Relaxed crystal structures

HfB12 (Fm-3m), relaxed in r2SCAN+rVV10:
{"group": "Fm-3m", "cell": {"a": 7.367}, "sites": [["Hf", "4a", 0, 0, 0], ["B", "48i", 0.5, 0.1698, 0.1698]]}

ThB12 (Fm-3m), relaxed in r2SCAN+rVV10:
{"group": "Fm-3m", "cell": {"a": 7.592}, "sites": [["Th", "4a", 0, 0, 0], ["B", "48i", 0.5, 0.1687, 0.1687]]}

TiB12 (Fm-3m), no spin, relaxed in r2SCAN+rVV10:
{"group": "Fm-3m", "cell": {"a": 7.333}, "sites": [["Ti", "4a", 0, 0, 0], ["B", "48i", 0.5, 0.1698, 0.1698]]}

YbB12 (Fm-3m), relaxed in r2SCAN+rVV10:
{"group": "Fm-3m", "cell": {"a": 7.455}, "sites": [["Yb", "4a", 0, 0, 0], ["B", "48i", 0.5, 0.1689, 0.1689]]}

LuB12 (Fm-3m), no spin, relaxed in r2SCAN+rVV10:
{"group": "Fm-3m", "cell": {"a": 7.436}, "sites": [["Lu", "4a", 0, 0, 0], ["B", "48i", 0.5, 0.1692, 0.1692]]}

CaB12 (Fm-3m), relaxed in r2SCAN+rVV10:
{"group": "Fm-3m", "cell": {"a": 7.501}, "sites": [["Ca", "4a", 0, 0, 0], ["B", "48i", 0.5, 0.1682, 0.1682]]}

ScB12 (Fm-3m), relaxed in r2SCAN+rVV10:
{"group": "Fm-3m", "cell": {"a": 7.394}, "sites": [["Sc", "4a", 0, 0, 0], ["B", "48i", 0.5, 0.1694, 0.1694]]}

ZrB12 (Fm-3m), relaxed in r2SCAN+rVV10:
{"group": "Fm-3m", "cell": {"a": 7.387}, "sites": [["Zr", "4a", 0, 0, 0], ["B", "48i", 0.5, 0.1697, 0.1697]]}

YB12 (Fm-3m), relaxed in r2SCAN+rVV10:
{"group": "Fm-3m", "cell": {"a": 7.484}, "sites": [["Y", "4a", 0, 0, 0], ["B", "48i", 0.5, 0.1689, 0.1689]]}

UB12 (Fm-3m), relaxed in r2SCAN+rVV10:
{"group": "Fm-3m", "cell": {"a": 7.441}, "sites": [["U", "4a", 0, 0, 0], ["B", "48i", 0.5, 0.1696, 0.1696]]}

PaB12 (Fm-3m), relaxed in r2SCAN+rVV10:
{"group": "Fm-3m", "cell": {"a": 7.489}, "sites": [["Pa", "4a", 0, 0, 0], ["B", "48i", 0.5, 0.1695, 0.1695]]}
